Relaxed surfaces of La3Ta3N8 (P21/c)

Miller indices refer to the conventional cell with roughly a = 12.0 Å, b = 5.7 Å, c = 5.7 Å, beta = 89.8°. A slab's termination, or an adsorbate's site, needn't be the most stable one. Unless it was free, the lattice is the bulk crystal's, which may come from another functional.

A (001) slab (12 La, 32 N and 12 Ta atoms), relaxed in r2SCAN:
56
Lattice="5.7196 0 0 0 12.0407 0 0 0 27.0898" pbc="T T F"
N 1.892 3.924 8.206
N 3.826 11.899 8.255
N 5.49 6.054 8.727
N 0.276 9.854 9.014
La 2.874 1.917 9.142
Ta 0.297 4.003 9.162
La 2.971 5.858 9.169
N 5.514 2.024 9.286
Ta 5.422 11.929 9.256
La 2.732 10.14 9.395
Ta 0.014 7.894 9.459
N 1.679 0.067 10.376
N 1.532 7.526 10.574
N 4.223 7.944 10.619
N 3.993 4.394 10.673
N 1.175 4.106 10.89
N 4.538 11.774 10.957
La 5.631 1.933 11.901
Ta 2.809 3.888 12.132
La 5.616 5.889 12.103
Ta 2.646 12.008 12.114
N 3.042 2.011 12.182
Ta 2.752 8.068 12.179
N 2.545 9.934 12.156
La 5.59 10.07 12.23
N 1.07 0.153 13.26
N 1.325 7.505 13.491
N 4.216 7.646 13.453
N 1.356 4.31 13.636
N 4.185 4.451 13.599
N 3.93 11.803 13.83
La 2.73 1.886 14.86
N 5.405 2.022 14.934
Ta 5.612 3.888 14.911
N 0.182 9.945 14.908
La 2.756 6.067 14.987
Ta 5.669 8.068 14.958
Ta 5.506 11.988 14.975
La 2.771 10.023 15.188
N 1.678 0.182 16.133
N 4.034 7.85 16.2
N 1.133 7.561 16.417
N 1.363 4.012 16.471
N 4.392 4.43 16.516
N 4.539 11.889 16.714
Ta 2.874 4.062 17.631
La 5.592 1.816 17.695
Ta 2.563 0.027 17.834
N 2.654 9.932 17.804
La 0.111 6.098 17.921
Ta 3.157 7.953 17.928
La 0.014 10.039 17.948
N 3.136 2.102 18.076
N 2.63 5.902 18.363
N 0.966 0.057 18.835
N 4.751 8.032 18.884

A (001) slab (12 La, 32 N and 12 Ta atoms), relaxed in r2SCAN with the first 22 atoms held:
56
Lattice="5.7196 0 0 0 12.0407 0 0 0 26.8428" pbc="T T F"
La 0.04 1.937 12.053
N 3.17 2.036 12.148
Ta 2.907 3.905 12.111
La 0 5.984 12.122
Ta 2.813 8.063 12.132
N 2.55 9.932 12.096
Ta 2.86 12.004 12.122
La 5.68 10.031 12.191
N 1.181 0.186 13.301
N 4.297 4.488 13.549
N 4.304 7.837 13.542
N 1.444 4.119 13.563
N 1.437 7.468 13.555
N 4.041 11.77 13.804
La 2.82 1.925 14.914
N 5.41 2.024 15.009
Ta 5.673 3.893 14.972
La 2.86 5.972 14.983
Ta 0.047 8.051 14.993
N 0.31 9.92 14.957
Ta 0 11.992 14.983
La 2.9 10.019 15.052
N 2.059 8.033 8.007
N 1.503 3.83 8.114
N 4.307 4.01 8.057
N 4.243 11.836 8.202
La 3.103 1.965 8.505
La 2.839 5.559 8.9
Ta 0.629 8.139 9.154
La 3.085 10.101 9.203
Ta 0.014 3.769 9.291
N 4.397 7.563 9.386
Ta 5.667 11.978 9.47
N 5.485 1.912 9.617
N 0.458 9.975 9.562
N 1.934 0.156 10.359
N 4.031 7.834 10.557
N 4.258 4.557 10.796
N 1.463 7.465 10.758
N 1.393 4.299 10.867
N 4.672 11.76 11.102
N 1.763 0.1 16.19
N 4.327 7.784 16.523
N 1.354 4.062 16.634
N 4.305 4.27 16.603
N 1.393 7.708 16.643
N 4.614 11.851 16.78
La 5.631 1.772 17.725
La 5.708 5.98 17.743
Ta 2.867 3.879 17.754
Ta 2.905 8.029 17.763
La 5.699 10.114 17.855
Ta 2.639 12.021 17.882
N 2.929 9.92 18.081
N 3.126 2 18.154
N 0.997 11.999 18.842

A (100) slab (6 La, 16 N and 6 Ta atoms), relaxed in r2SCAN with the first 14 atoms held:
28
Lattice="5.7196 0 0 0 5.722 0 0 0 27.6806" pbc="T T F"
N 5.41 0.068 11.768
N 3.17 2.929 11.768
La 0.04 2.834 11.867
La 2.82 5.695 11.867
N 1.679 1.229 13.613
N 1.181 4.09 13.613
Ta 0 0.051 13.84
Ta 2.86 2.912 13.84
N 4.539 1.734 14.067
N 4.041 4.595 14.067
La 2.9 0.129 15.813
La 5.68 2.99 15.813
N 0.31 0.034 15.913
N 2.55 2.895 15.913
La 2.802 0.029 8.251
N 4.269 1.423 9.288
N 4.281 4.353 9.282
N 1.482 1.428 9.715
N 1.507 4.375 9.729
Ta 5.633 0.026 9.888
Ta 2.903 2.886 9.898
Ta 0.043 0.077 17.782
Ta 2.773 2.937 17.793
N 4.342 1.535 17.966
N 4.366 4.31 17.952
N 1.409 1.54 18.393
N 1.421 4.332 18.399
La 5.661 2.934 19.43
